Relaxed structures: R-3m RbLaS2(10-14) on Fm-3m PbSe(100)

1 cell of RbLaS2(10-14) on 2 of PbSe(100), with [1-210] along [011]; the film is strained by +1.2% and −4.3% in the plane and +1.1% along its normal. The learned potential PET-MAD placed the film on the substrate, for up to three pairs of terminations. DFT then relaxed up to 6 Å on each side of the interface, with the rest of the substrate held and the rest of the film rigid, and the same atoms of each slab alone.

The interface (6 La, 16 Pb, 6 Rb, 12 S and 16 Se atoms), relaxed in r2SCAN+rVV10:
56
Lattice="4.3452 0 0 0 8.6904 0 0 0 53.76" pbc="T T F"
Pb 2.167 2.171 6.691
Se 4.343 4.338 6.671
Pb 2.167 6.516 6.691
Se 4.343 8.683 6.671
Pb 4.342 0 9.568
Se 2.168 2.169 9.576
Pb 4.342 4.345 9.568
Se 2.168 6.514 9.576
Se 0 0 12.777
Pb 2.173 2.173 12.777
Se 0 4.345 12.777
Pb 2.173 6.518 12.777
Pb 0 0 15.85
Se 2.173 2.173 15.85
Pb 0 4.345 15.85
Se 2.173 6.518 15.85
Se 0 0 18.922
Pb 2.173 2.173 18.922
Se 0 4.345 18.922
Pb 2.173 6.518 18.922
Pb 0 0 21.995
Se 2.173 2.173 21.995
Pb 0 4.345 21.995
Se 2.173 6.518 21.995
Se 4.344 4.35 25.034
Pb 2.171 2.195 25.081
Pb 2.171 6.493 25.053
Se 4.344 8.676 25.126
Pb 4.343 0.04 28.103
Se 2.171 2.165 28.057
Pb 4.343 4.329 28.206
Se 2.171 6.528 28.178
S 4.342 4.529 31.072
La 2.17 6.412 31.226
Rb 2.169 2.091 31.351
S 4.343 8.326 31.439
S 2.171 6.437 34.135
Rb 4.344 3.993 34.402
La 4.343 8.331 34.379
S 2.171 1.539 34.631
S 4.344 8.35 37.296
La 2.17 1.557 37.527
Rb 2.17 5.904 37.528
S 4.34 3.459 37.759
S 2.172 1.604 40.445
La 4.342 3.502 40.676
Rb 4.343 7.849 40.677
S 2.168 5.403 40.908
S 4.342 3.537 43.596
Rb 2.17 1.121 43.805
La 2.168 5.41 43.828
S 4.338 7.36 43.986
S 2.171 5.553 46.699
La 4.337 7.514 46.775
S 2.167 0.583 47.096
Rb 4.343 3.077 47.09

The strained slab of R-3m RbLaS2(10-14) alone (6 La, 6 Rb and 12 S atoms), relaxed in r2SCAN+rVV10:
24
Lattice="4.3452 0 0 0 8.6904 0 0 0 30.24" pbc="T T F"
Rb 2.174 2.005 7.107
S 4.345 4.502 7.115
La 2.172 6.275 7.434
S 4.345 8.222 7.504
S 2.172 6.423 10.227
Rb 4.345 3.969 10.427
La 4.344 8.362 10.39
S 2.172 1.547 10.623
S 0 8.358 13.315
La 2.171 1.565 13.546
Rb 2.171 5.912 13.547
S 4.342 3.466 13.778
S 2.173 1.612 16.464
La 4.343 3.509 16.695
Rb 4.344 7.856 16.696
S 2.169 5.411 16.927
S 4.343 3.544 19.615
Rb 2.171 1.128 19.823
La 2.169 5.418 19.847
S 4.339 7.367 20.005
S 2.172 5.561 22.717
La 4.338 7.521 22.794
S 2.168 0.591 23.115
Rb 4.344 3.085 23.108
